Relaxed structures: I23 Bi12GeO20(100) on Pca21 HfO2(100)

1 cell of Bi12GeO20(100) on 4 of HfO2(100), with [010] along [010]; the film is strained by −0.4% and −0.8% in the plane and +0.6% along its normal. The learned potential PET-MAD placed the film on the substrate, for up to three pairs of terminations. DFT then relaxed up to 6 Å on each side of the interface, with the rest of the substrate held and the rest of the film rigid, and the same atoms of each slab alone.

The interface (48 Bi, 4 Ge, 56 Hf and 192 O atoms), relaxed in r2SCAN+rVV10:
300
Lattice="10.0294 0 0 0 10.0742 0 0 0 51.84" pbc="T T F"
O 0.015 3.817 6.531
O 5.029 3.817 6.531
O 0.015 8.854 6.531
O 5.029 8.854 6.531
O 2.463 1.127 6.717
O 7.478 1.127 6.717
O 2.463 6.164 6.717
O 7.478 6.164 6.717
Hf 1.203 2.534 7.466
Hf 6.218 2.534 7.466
Hf 1.203 7.571 7.466
Hf 6.218 7.571 7.466
Hf 3.792 4.989 7.647
Hf 8.807 4.989 7.647
Hf 3.792 10.026 7.647
Hf 8.807 10.026 7.647
O 2.72 3.434 8.334
O 7.735 3.434 8.334
O 2.72 8.472 8.334
O 7.735 8.472 8.334
O 0.083 1.286 8.582
O 5.097 1.286 8.582
O 0.083 6.323 8.582
O 5.097 6.323 8.582
O 0.11 3.794 9.121
O 5.124 3.794 9.121
O 0.11 8.831 9.121
O 5.124 8.831 9.121
O 2.738 0.844 9.46
O 7.753 0.844 9.46
O 2.738 5.881 9.46
O 7.753 5.881 9.46
Hf 3.818 2.518 10.056
Hf 8.833 2.518 10.056
Hf 3.818 7.554 10.056
Hf 8.833 7.554 10.056
Hf 1.179 5.009 10.381
Hf 6.193 5.009 10.381
Hf 1.179 10.046 10.381
Hf 6.193 10.046 10.381
O 2.18 3.27 10.953
O 7.194 3.27 10.953
O 2.18 8.307 10.953
O 7.194 8.307 10.953
O 4.831 1.26 11.373
O 9.846 1.26 11.373
O 4.831 6.297 11.373
O 9.846 6.297 11.373
O 4.823 3.772 11.68
O 9.838 3.772 11.68
O 4.823 8.809 11.68
O 9.838 8.809 11.68
O 2.146 0.694 12.168
O 7.16 0.694 12.168
O 2.146 5.731 12.168
O 7.16 5.731 12.168
Hf 1.165 2.522 12.686
Hf 6.18 2.522 12.686
Hf 1.165 7.559 12.686
Hf 6.18 7.559 12.686
Hf 3.849 0.003 13.027
Hf 8.864 0.003 13.027
Hf 3.849 5.04 13.027
Hf 8.864 5.04 13.027
O 2.869 3.213 13.545
O 7.884 3.213 13.545
O 2.869 8.25 13.545
O 7.884 8.25 13.545
O 0.203 1.261 14.082
O 5.218 1.261 14.082
O 0.203 6.298 14.082
O 5.218 6.298 14.082
O 0.203 3.779 14.242
O 5.218 3.779 14.242
O 0.203 8.816 14.242
O 5.218 8.816 14.242
O 2.869 0.694 14.779
O 7.884 0.694 14.779
O 2.869 5.731 14.779
O 7.884 5.731 14.779
Hf 3.849 2.522 15.297
Hf 8.864 2.522 15.297
Hf 3.849 7.559 15.297
Hf 8.864 7.559 15.297
Hf 1.165 0.003 15.638
Hf 6.18 0.003 15.638
Hf 1.165 5.04 15.638
Hf 6.18 5.04 15.638
O 2.146 3.213 16.157
O 7.16 3.213 16.157
O 2.146 8.25 16.157
O 7.16 8.25 16.157
O 4.812 1.261 16.694
O 9.826 1.261 16.694
O 4.812 6.298 16.694
O 9.826 6.298 16.694
O 4.812 3.779 16.853
O 9.826 3.779 16.853
O 4.812 8.816 16.853
O 9.826 8.816 16.853
O 2.146 0.694 17.39
O 7.16 0.694 17.39
O 2.146 5.731 17.39
O 7.16 5.731 17.39
Hf 1.165 2.522 17.909
Hf 6.18 2.522 17.909
Hf 1.165 7.559 17.909
Hf 6.18 7.559 17.909
Hf 3.849 0.003 18.25
Hf 8.864 0.003 18.25
Hf 3.849 5.04 18.25
Hf 8.864 5.04 18.25
O 2.869 3.213 18.768
O 7.884 3.213 18.768
O 2.869 8.25 18.768
O 7.884 8.25 18.768
O 5.215 1.24 19.256
O 0.181 1.271 19.262
O 0.192 6.309 19.297
O 5.224 6.278 19.263
O 0.219 3.794 19.503
O 5.199 3.772 19.515
O 0.221 8.837 19.497
O 5.179 8.781 19.559
O 7.885 0.678 20.027
O 2.824 0.767 19.984
O 7.899 5.75 20.009
O 2.824 5.764 19.966
Hf 3.822 2.508 20.544
Hf 8.897 2.52 20.527
Hf 8.879 7.56 20.537
Hf 3.791 7.508 20.562
Hf 6.249 5.01 20.846
Hf 1.183 0.052 20.874
Hf 1.13 5.079 20.899
Hf 6.222 9.989 20.871
O 7.181 3.196 21.328
O 2.223 3.385 21.515
O 7.222 8.233 21.506
O 2.223 8.425 21.459
O 4.858 1.166 21.765
O 9.95 1.341 21.828
O 4.914 6.254 21.79
O 9.869 6.355 21.919
O 9.817 8.865 22.078
O 4.859 3.744 22.17
O 9.792 3.84 22.166
O 4.838 8.738 22.351
O 2.316 6.021 22.484
O 7.218 0.694 22.644
O 2.264 0.922 22.742
O 7.283 5.736 22.716
Hf 6.219 2.381 22.991
Hf 1.044 2.545 23.222
Hf 6.162 7.33 23.243
Hf 1.129 7.597 23.187
Hf 3.758 5.009 23.306
Hf 8.759 9.759 23.528
Hf 3.817 10.007 23.549
Hf 8.915 4.963 23.79
O 7.523 3.371 24.071
O 2.697 3.598 24.212
O 2.436 8.713 24.191
O 4.872 1.586 24.338
O 7.239 8.588 24.329
O 9.873 1.087 24.393
O 4.924 6.171 24.439
O 0.567 6.037 24.452
O 9.891 8.468 24.649
O 0.096 3.582 24.776
O 4.521 9.362 25.584
O 8.056 5.493 25.684
Bi 6.29 0.472 26.026
Bi 6.366 4.154 25.988
Bi 3.159 2.215 26.218
Bi 1.04 8.952 26.321
Bi 9.654 2.109 26.422
Bi 1.214 5.427 26.429
O 2.499 7.133 26.387
O 7.683 2.658 26.845
O 3.298 4.146 27.014
O 9.018 0.007 27.106
O 5.048 1.947 27.072
Bi 4.399 7.643 27.118
O 0.101 7.223 27.181
Bi 8.069 7.089 27.46
O 6.171 5.015 27.941
O 6.248 9.536 27.904
O 2.245 1.438 28.175
O 0.145 3.398 28.423
O 3.523 8.766 28.68
Bi 8.002 0.298 29.044
Bi 4.409 4.126 28.994
O 8.654 5.833 29.063
O 3.639 6.014 29.245
Ge 1.197 2.291 29.317
Bi 4.387 0.479 29.382
Bi 7.942 3.897 29.391
O 8.681 8.463 29.355
O 0.179 1.153 30.201
O 2.224 3.224 30.387
O 6.254 4.745 30.607
O 6.022 9.642 30.58
Bi 0.986 5.363 30.985
Bi 7.898 7.335 31.05
Bi 1.27 8.992 30.985
Bi 4.391 7.025 31.05
O 3.092 0.177 31.187
O 9.189 4.107 31.193
O 7.483 2.002 31.733
O 4.801 2.277 31.729
O 9.816 7.052 31.795
O 2.471 7.304 31.792
O 4.18 5.211 32.304
O 8.104 9.146 32.305
Bi 6.3 0.319 32.509
Bi 2.87 1.972 32.468
Bi 9.414 2.308 32.47
Bi 5.982 3.964 32.51
O 1.259 4.627 32.928
O 0.998 9.729 32.928
O 7.198 6.214 33.264
O 5.085 8.134 33.263
Bi 2.926 5.415 34.145
Bi 9.361 8.941 34.146
O 3.661 0.796 34.166
O 8.624 3.488 34.165
Ge 6.143 7.176 34.306
O 8.627 0.796 34.419
O 3.664 3.487 34.419
Bi 9.341 5.427 34.439
Bi 2.945 8.93 34.443
O 5.179 6.122 35.342
O 7.105 8.235 35.34
O 1.021 4.65 35.645
O 1.231 9.703 35.646
Bi 6 0.326 36.072
Bi 9.406 1.988 36.137
Bi 2.883 2.298 36.137
Bi 6.284 3.954 36.072
O 8.107 5.214 36.274
O 4.174 9.144 36.28
O 2.469 7.039 36.82
O 9.816 7.314 36.816
O 4.801 2.014 36.882
O 7.486 2.267 36.88
O 9.195 0.174 37.391
O 3.089 4.109 37.392
Bi 1.285 5.356 37.596
Bi 7.885 7.009 37.555
Bi 4.399 7.345 37.557
Bi 0.967 9.001 37.597
O 6.013 4.692 38.015
O 6.273 9.664 38.016
O 0.071 3.097 38.35
O 2.183 1.177 38.351
Bi 7.941 0.378 39.232
Bi 4.347 3.904 39.233
O 8.676 5.833 39.254
O 3.61 8.525 39.252
Ge 1.128 2.139 39.393
Bi 4.326 0.39 39.527
Bi 7.96 3.893 39.53
O 3.612 5.833 39.507
O 8.679 8.524 39.507
O 0.153 1.042 40.383
O 2.103 3.241 40.38
O 6.288 4.707 40.78
O 5.998 9.65 40.779
Bi 1.05 5.203 41.138
Bi 1.209 9.155 41.136
O 2.898 0.337 41.155
O 9.39 3.948 41.157
Bi 4.466 7.013 41.192
Bi 7.826 7.344 41.194
O 7.462 2.066 41.859
O 4.823 2.213 41.861
O 9.632 6.682 42.124
O 2.658 7.673 42.119
O 4.107 5.267 42.474
O 8.183 9.09 42.473
Bi 6.239 0.403 42.736
Bi 6.045 3.881 42.737
Bi 2.938 2.025 42.79
Bi 9.348 2.25 42.785
O 1.192 4.722 43.196
O 1.068 9.634 43.194
O 7.228 6.261 43.367
O 5.056 8.095 43.365
O 3.828 0.446 43.881
O 8.456 3.833 43.87
Bi 9.34 5.657 44.06
Bi 2.943 8.695 44.059
O 8.36 0.993 44.368
O 3.924 3.288 44.373
Ge 6.142 7.178 44.445
Bi 3.287 5.207 44.453
Bi 8.997 9.147 44.454
O 5.139 6.045 45.288
O 7.15 8.309 45.287

The strained slab of I23 Bi12GeO20(100) alone (48 Bi, 4 Ge and 80 O atoms), relaxed in r2SCAN+rVV10:
132
Lattice="10.0294 0 0 0 10.0742 0 0 0 33.6" pbc="T T F"
O 1.159 0.53 6.942
O 1.137 3.737 6.945
Bi 9.513 2.074 7.403
Bi 2.812 2.193 7.402
Bi 5.907 0.338 7.468
Bi 6.417 3.922 7.47
O 8.252 4.978 7.765
O 4.072 9.357 7.767
O 2.465 6.95 7.897
O 9.865 7.384 7.899
O 4.903 2.035 8.155
O 7.421 2.225 8.155
Bi 1.063 9.119 8.446
Bi 1.236 5.221 8.45
O 9.22 0.226 8.65
O 3.109 4.038 8.65
Bi 8.054 6.887 8.733
Bi 4.273 7.448 8.736
O 5.998 4.71 9.331
O 6.327 9.626 9.33
O 2.273 1.318 9.405
O 0.021 2.946 9.407
Bi 8.064 0.358 10.463
Ge 1.147 2.132 10.511
Bi 4.262 3.908 10.466
O 8.719 5.847 10.493
O 3.607 8.492 10.493
O 3.587 5.841 10.75
Bi 4.42 0.342 10.761
Bi 7.905 3.923 10.765
O 8.741 8.5 10.751
O 0.232 1.057 11.545
O 2.062 3.208 11.544
O 6.309 4.72 11.989
O 6.014 9.62 11.989
Bi 1.006 5.355 12.366
Bi 4.412 7.018 12.431
Bi 7.918 7.327 12.431
Bi 1.29 8.984 12.366
O 3.112 0.169 12.568
O 9.209 4.099 12.574
O 7.504 1.994 13.114
O 4.821 2.269 13.11
O 9.836 7.044 13.175
O 2.491 7.296 13.173
O 4.201 5.203 13.685
O 8.124 9.138 13.686
Bi 2.891 1.964 13.849
Bi 6.32 0.311 13.89
Bi 9.434 2.3 13.851
Bi 6.002 3.956 13.891
O 1.279 4.619 14.309
O 1.018 9.722 14.309
O 7.218 6.207 14.645
O 5.106 8.127 14.643
O 3.681 0.788 15.547
O 8.645 3.48 15.546
Bi 2.946 5.407 15.526
Bi 9.382 8.933 15.527
Ge 6.163 7.169 15.687
O 8.647 0.788 15.8
O 3.685 3.479 15.8
Bi 9.361 5.419 15.82
Bi 2.966 8.922 15.824
O 5.199 6.114 16.723
O 7.126 8.227 16.721
O 1.042 4.642 17.026
O 1.251 9.695 17.027
Bi 6.021 0.318 17.453
Bi 9.426 1.981 17.518
Bi 2.903 2.29 17.518
Bi 6.305 3.947 17.453
O 8.127 5.206 17.655
O 4.195 9.137 17.661
O 2.489 7.031 18.201
O 9.836 7.306 18.197
O 4.822 2.007 18.263
O 7.506 2.259 18.261
O 9.215 0.166 18.772
O 3.109 4.101 18.773
Bi 7.905 7.001 18.936
Bi 4.419 7.337 18.938
Bi 1.305 5.348 18.977
Bi 0.987 8.993 18.978
O 6.033 4.684 19.396
O 6.294 9.656 19.397
O 2.203 1.17 19.732
O 0.091 3.089 19.731
Bi 7.961 0.37 20.613
Bi 4.367 3.896 20.614
O 8.696 5.825 20.635
O 3.63 8.517 20.633
Ge 1.149 2.132 20.774
Bi 4.347 0.382 20.908
Bi 7.981 3.885 20.911
O 3.633 5.825 20.888
O 8.7 8.516 20.887
O 0.174 1.034 21.764
O 2.123 3.233 21.761
O 6.308 4.699 22.161
O 6.019 9.643 22.16
O 2.918 0.329 22.536
O 9.41 3.94 22.538
Bi 1.071 5.195 22.519
Bi 1.23 9.147 22.517
Bi 4.486 7.005 22.573
Bi 7.846 7.337 22.575
O 7.482 2.058 23.24
O 4.844 2.205 23.242
O 9.652 6.674 23.505
O 2.678 7.666 23.5
O 4.127 5.259 23.855
O 8.203 9.082 23.854
Bi 6.26 0.395 24.117
Bi 6.065 3.873 24.118
Bi 2.958 2.017 24.171
Bi 9.369 2.243 24.166
O 1.212 4.714 24.577
O 1.089 9.626 24.575
O 7.249 6.253 24.748
O 5.076 8.087 24.746
O 3.848 0.438 25.262
O 8.476 3.825 25.251
Bi 9.36 5.649 25.441
Bi 2.964 8.687 25.44
O 8.38 0.985 25.749
O 3.944 3.28 25.754
Bi 3.307 5.199 25.834
Ge 6.162 7.17 25.826
Bi 9.018 9.139 25.835
O 5.159 6.038 26.669
O 7.171 8.301 26.668

The interface (48 Bi, 4 Ge, 56 Hf and 192 O atoms), relaxed in r2SCAN+rVV10:
300
Lattice="10.0294 0 0 0 10.0742 0 0 0 51.84" pbc="T T F"
O 0.015 3.817 6.702
O 5.029 3.817 6.702
O 0.015 8.854 6.702
O 5.029 8.854 6.702
O 2.463 1.127 6.888
O 7.478 1.127 6.888
O 2.463 6.164 6.888
O 7.478 6.164 6.888
Hf 1.203 2.534 7.637
Hf 6.218 2.534 7.637
Hf 1.203 7.571 7.637
Hf 6.218 7.571 7.637
Hf 3.792 4.989 7.818
Hf 8.807 4.989 7.818
Hf 3.792 10.026 7.818
Hf 8.807 10.026 7.818
O 2.72 3.434 8.505
O 7.735 3.434 8.505
O 2.72 8.472 8.505
O 7.735 8.472 8.505
O 0.083 1.286 8.754
O 5.097 1.286 8.754
O 0.083 6.323 8.754
O 5.097 6.323 8.754
O 0.11 3.794 9.292
O 5.124 3.794 9.292
O 0.11 8.831 9.292
O 5.124 8.831 9.292
O 2.738 0.844 9.631
O 7.753 0.844 9.631
O 2.738 5.881 9.631
O 7.753 5.881 9.631
Hf 3.818 2.518 10.227
Hf 8.833 2.518 10.227
Hf 3.818 7.554 10.227
Hf 8.833 7.554 10.227
Hf 1.179 5.009 10.552
Hf 6.193 5.009 10.552
Hf 1.179 10.046 10.552
Hf 6.193 10.046 10.552
O 2.18 3.27 11.124
O 7.194 3.27 11.124
O 2.18 8.307 11.124
O 7.194 8.307 11.124
O 4.831 1.26 11.544
O 9.846 1.26 11.544
O 4.831 6.297 11.544
O 9.846 6.297 11.544
O 4.823 3.772 11.851
O 9.838 3.772 11.851
O 4.823 8.809 11.851
O 9.838 8.809 11.851
O 2.146 0.694 12.339
O 7.16 0.694 12.339
O 2.146 5.731 12.339
O 7.16 5.731 12.339
Hf 1.165 2.522 12.857
Hf 6.18 2.522 12.857
Hf 1.165 7.559 12.857
Hf 6.18 7.559 12.857
Hf 3.849 0.003 13.198
Hf 8.864 0.003 13.198
Hf 3.849 5.04 13.198
Hf 8.864 5.04 13.198
O 2.869 3.213 13.716
O 7.884 3.213 13.716
O 2.869 8.25 13.716
O 7.884 8.25 13.716
O 0.203 1.261 14.254
O 5.218 1.261 14.254
O 0.203 6.298 14.254
O 5.218 6.298 14.254
O 0.203 3.779 14.413
O 5.218 3.779 14.413
O 0.203 8.816 14.413
O 5.218 8.816 14.413
O 2.869 0.694 14.95
O 7.884 0.694 14.95
O 2.869 5.731 14.95
O 7.884 5.731 14.95
Hf 3.849 2.522 15.468
Hf 8.864 2.522 15.468
Hf 3.849 7.559 15.468
Hf 8.864 7.559 15.468
Hf 1.165 0.003 15.809
Hf 6.18 0.003 15.809
Hf 1.165 5.04 15.809
Hf 6.18 5.04 15.809
O 2.146 3.213 16.328
O 7.16 3.213 16.328
O 2.146 8.25 16.328
O 7.16 8.25 16.328
O 4.812 1.261 16.865
O 9.826 1.261 16.865
O 4.812 6.298 16.865
O 9.826 6.298 16.865
O 4.812 3.779 17.024
O 9.826 3.779 17.024
O 4.812 8.816 17.024
O 9.826 8.816 17.024
O 2.146 0.694 17.561
O 7.16 0.694 17.561
O 2.146 5.731 17.561
O 7.16 5.731 17.561
Hf 1.165 2.522 18.08
Hf 6.18 2.522 18.08
Hf 1.165 7.559 18.08
Hf 6.18 7.559 18.08
Hf 3.849 0.003 18.421
Hf 8.864 0.003 18.421
Hf 3.849 5.04 18.421
Hf 8.864 5.04 18.421
O 2.869 3.213 18.939
O 7.884 3.213 18.939
O 2.869 8.25 18.939
O 7.884 8.25 18.939
O 0.196 1.257 19.43
O 5.199 1.276 19.435
O 0.195 6.267 19.389
O 5.197 6.283 19.4
O 5.244 8.81 19.637
O 0.199 8.802 19.707
O 0.153 3.781 19.784
O 5.201 3.794 19.795
O 2.847 0.749 20.142
O 7.841 0.77 20.098
O 2.87 5.745 20.223
O 7.863 5.761 20.215
Hf 8.764 2.505 20.693
Hf 3.94 7.521 20.686
Hf 8.885 7.52 20.742
Hf 3.809 2.527 20.757
Hf 1.192 0.005 21.038
Hf 6.19 0.013 20.984
Hf 1.24 4.997 21.066
Hf 6.255 5.009 21.178
O 2.368 8.392 21.637
O 2.112 3.227 21.651
O 7.203 3.267 21.72
O 7.407 8.508 21.715
O 9.813 1.292 21.945
O 0.123 6.405 21.884
O 4.823 1.234 21.965
O 5.109 6.421 21.952
O 4.934 8.79 22.252
O 9.989 8.851 22.415
O 7.162 0.892 22.637
O 2.215 0.839 22.726
O 4.772 3.837 22.681
O 9.786 3.925 22.848
O 2.427 5.747 23.011
O 7.471 5.898 22.951
Hf 1.068 2.438 23.326
Hf 1.297 7.411 23.261
Hf 6.121 2.474 23.446
Hf 3.824 9.948 23.427
Hf 8.669 10.039 23.443
Hf 6.198 7.43 23.451
Hf 8.67 4.905 24.337
O 2.437 8.717 24.332
O 0.058 1.012 24.442
Hf 3.701 4.939 24.376
O 7.881 8.393 24.372
O 4.592 1.473 24.486
O 2.357 3.226 24.597
O 7.068 3.722 24.572
O 5.233 6.184 24.62
O 0.034 6.625 24.607
O 5.244 8.994 24.862
O 7.398 0.904 25.194
O 9.425 3.64 25.844
O 2.916 6.063 25.917
Ge 6.231 9.938 26.019
Bi 9.106 7.94 26.137
Bi 3.263 1.851 26.18
O 4.126 3.724 26.399
O 8.275 6.04 26.355
Bi 9.44 1.654 26.543
Bi 2.966 8.064 26.519
O 5.175 0.764 27.134
O 7.121 8.866 27.128
O 1.192 2.479 27.615
O 1.2 7.402 27.563
Bi 6.298 3.105 28.003
Bi 9.472 4.99 28.001
Bi 6.106 6.628 27.989
Bi 2.945 4.755 28.073
O 8.183 1.986 28.376
O 4.19 7.723 28.363
O 2.533 9.995 28.723
O 7.541 4.742 28.777
O 4.896 4.97 28.83
O 9.855 9.832 28.755
O 9.197 6.861 29.238
O 3.244 2.862 29.251
Bi 4.46 9.649 29.448
Bi 7.93 0.089 29.48
Bi 1.432 1.664 29.523
Bi 0.944 8.119 29.514
O 6.056 2.315 29.943
O 6.37 7.415 29.927
O 0.162 3.892 30.244
O 2.243 5.851 30.261
Bi 4.415 3.106 31.133
Bi 8.009 6.632 31.132
O 8.744 1.177 31.154
O 3.678 8.559 31.152
Ge 1.196 4.87 31.293
O 3.68 1.177 31.407
Bi 8.028 3.117 31.43
Bi 4.394 6.62 31.427
O 8.747 8.56 31.406
O 2.159 3.812 32.327
O 0.232 5.925 32.329
O 6.314 2.344 32.633
O 6.104 7.397 32.632
Bi 1.054 1.647 33.059
Bi 1.338 8.092 33.059
Bi 7.966 9.749 33.124
Bi 4.459 10.058 33.124
O 9.257 2.903 33.267
O 3.16 6.833 33.261
O 4.869 4.733 33.803
O 7.551 5.008 33.807
O 2.539 9.78 33.867
O 9.884 10.033 33.869
O 4.248 1.799 34.378
O 8.172 7.938 34.38
Bi 9.482 4.702 34.544
Bi 2.938 5.038 34.542
Bi 6.05 3.046 34.584
Bi 6.368 6.691 34.584
O 1.327 2.383 35.003
O 1.066 7.355 35.002
O 7.266 0.795 35.338
O 5.154 8.95 35.337
Bi 2.994 1.594 36.219
O 8.692 3.522 36.24
O 3.729 6.214 36.241
Bi 9.43 8.143 36.22
Ge 6.211 9.907 36.38
Bi 9.409 1.583 36.514
O 3.732 3.523 36.494
O 8.695 6.214 36.494
Bi 3.014 8.154 36.517
O 5.247 0.888 37.417
O 7.173 8.849 37.414
O 1.089 2.36 37.719
O 1.299 7.381 37.72
Bi 6.353 3.055 38.146
Bi 6.068 6.684 38.146
Bi 2.951 4.712 38.211
Bi 9.474 5.021 38.212
O 8.175 1.796 38.349
O 4.242 7.94 38.354
O 9.884 9.77 38.891
O 2.537 10.045 38.895
O 7.554 4.743 38.954
O 4.869 4.995 38.956
O 3.157 2.901 39.467
O 9.263 6.836 39.465
Bi 7.953 0.001 39.63
Bi 4.467 9.739 39.632
Bi 1.353 1.654 39.671
Bi 1.035 8.083 39.672
O 6.064 2.283 40.051
O 6.358 7.451 40.053
O 0.266 3.811 40.501
O 2.117 5.928 40.501
O 8.773 1.165 41.293
Bi 4.476 3.078 41.289
Bi 7.946 6.656 41.286
O 3.647 8.573 41.297
Ge 1.196 4.865 41.544
O 3.677 1.143 41.553
Bi 8.108 3.106 41.585
Bi 4.303 6.632 41.591
O 8.749 8.59 41.556
O 2.325 4.04 42.633
O 6.374 2.284 42.715
O 0.076 5.678 42.653
O 6.036 7.45 42.726
Bi 4.32 0.1 43.323
Bi 8.083 9.623 43.323
O 9.267 2.962 43.39
O 3.123 6.761 43.388
Bi 1.101 1.763 43.584
Bi 1.255 7.936 43.609
O 4.953 4.776 43.931
O 7.479 4.966 43.903
O 2.499 9.675 44.136
O 9.885 0.07 44.163
O 4.122 2.009 44.293
O 8.3 7.727 44.295
Bi 5.957 3.064 44.584
Bi 6.467 6.655 44.589
Bi 9.566 4.787 44.671
Bi 2.846 4.909 44.656
O 1.194 3.256 45.1
O 1.182 6.441 45.12

The strained slab of I23 Bi12GeO20(100) alone (48 Bi, 4 Ge and 80 O atoms), relaxed in r2SCAN+rVV10:
132
Lattice="10.0294 0 0 0 10.0742 0 0 0 33.6" pbc="T T F"
O 7.203 0.976 6.948
O 5.221 8.759 6.948
Bi 9.055 1.814 7.779
Bi 3.368 7.921 7.778
Ge 6.212 9.905 7.788
O 8.415 3.727 7.856
O 4.008 6.007 7.855
Bi 3.013 1.355 8.169
Bi 9.411 8.379 8.168
O 3.889 3.18 8.317
O 8.535 6.555 8.319
O 5.117 0.744 8.867
O 7.307 8.991 8.867
O 1.151 2.302 9.029
O 1.243 7.432 9.029
Bi 3.008 4.753 9.428
Bi 9.416 4.981 9.43
Bi 6.3 3.132 9.477
Bi 6.124 6.604 9.477
O 8.25 1.741 9.755
O 4.174 7.994 9.754
O 2.716 0.324 10.096
O 9.708 9.411 10.095
O 7.528 4.8 10.353
O 4.896 4.934 10.351
O 2.98 3.054 11.042
O 9.445 6.681 11.043
Bi 4.522 9.749 11.038
Bi 7.903 10.061 11.038
Bi 1.277 1.828 11.084
Bi 1.118 7.909 11.083
O 6.055 2.306 11.429
O 6.371 7.429 11.429
O 0.196 3.799 11.837
O 2.198 5.939 11.836
O 8.745 1.176 12.704
Bi 4.416 3.105 12.683
Bi 8.01 6.63 12.682
O 3.679 8.558 12.703
Ge 1.198 4.869 12.843
O 3.682 1.175 12.957
Bi 8.03 3.116 12.981
Bi 4.396 6.619 12.977
O 8.748 8.559 12.957
O 2.16 3.811 13.877
O 0.233 5.924 13.88
O 6.315 2.343 14.184
O 6.105 7.396 14.183
Bi 1.055 1.646 14.61
Bi 1.339 8.091 14.61
Bi 7.967 9.748 14.675
Bi 4.46 10.057 14.675
O 9.258 2.901 14.818
O 3.162 6.832 14.812
O 4.87 4.731 15.354
O 7.553 5.006 15.358
O 2.54 9.779 15.417
O 9.885 10.031 15.42
O 4.25 1.798 15.929
O 8.173 7.937 15.93
Bi 6.051 3.045 16.135
Bi 9.483 4.701 16.095
Bi 2.94 5.037 16.093
Bi 6.369 6.69 16.134
O 1.328 2.382 16.553
O 1.067 7.353 16.553
O 7.267 0.794 16.889
O 5.155 8.948 16.888
Bi 2.995 1.593 17.77
O 8.694 3.521 17.79
O 3.73 6.213 17.791
Bi 9.431 8.142 17.771
Ge 6.212 9.906 17.93
O 3.734 3.522 18.044
O 8.696 6.213 18.044
Bi 9.41 1.582 18.064
Bi 3.015 8.153 18.068
O 5.248 0.887 18.967
O 7.175 8.848 18.965
O 1.091 2.358 19.27
O 1.3 7.38 19.271
Bi 6.354 3.054 19.697
Bi 6.07 6.683 19.697
Bi 2.952 4.711 19.762
Bi 9.475 5.02 19.762
O 8.176 1.795 19.899
O 4.244 7.938 19.905
O 9.885 9.768 20.441
O 2.538 10.043 20.445
O 7.555 4.742 20.505
O 4.871 4.994 20.507
O 3.158 2.9 21.017
O 9.264 6.835 21.016
Bi 7.954 0 21.18
Bi 1.354 1.653 21.221
Bi 1.036 8.082 21.222
Bi 4.468 9.738 21.182
O 6.065 2.282 21.602
O 6.359 7.45 21.604
O 0.267 3.81 22.051
O 2.119 5.926 22.051
O 8.774 1.164 22.843
Bi 4.477 3.076 22.84
Bi 7.947 6.654 22.836
O 3.648 8.572 22.848
O 3.678 1.141 23.103
Bi 8.11 3.105 23.136
Ge 1.198 4.864 23.095
Bi 4.304 6.631 23.142
O 8.75 8.588 23.107
O 2.327 4.039 24.184
O 0.077 5.677 24.204
O 6.376 2.282 24.266
O 6.037 7.449 24.276
Bi 4.321 0.099 24.873
O 9.268 2.961 24.941
O 3.125 6.76 24.939
Bi 8.084 9.621 24.874
Bi 1.102 1.762 25.135
Bi 1.257 7.935 25.16
O 4.954 4.774 25.482
O 7.48 4.965 25.453
O 9.886 0.069 25.713
O 2.5 9.673 25.686
O 4.123 2.007 25.844
O 8.302 7.725 25.846
Bi 5.958 3.063 26.135
Bi 6.468 6.654 26.139
Bi 9.567 4.785 26.222
Bi 2.847 4.908 26.207
O 1.196 3.254 26.651
O 1.183 6.44 26.671
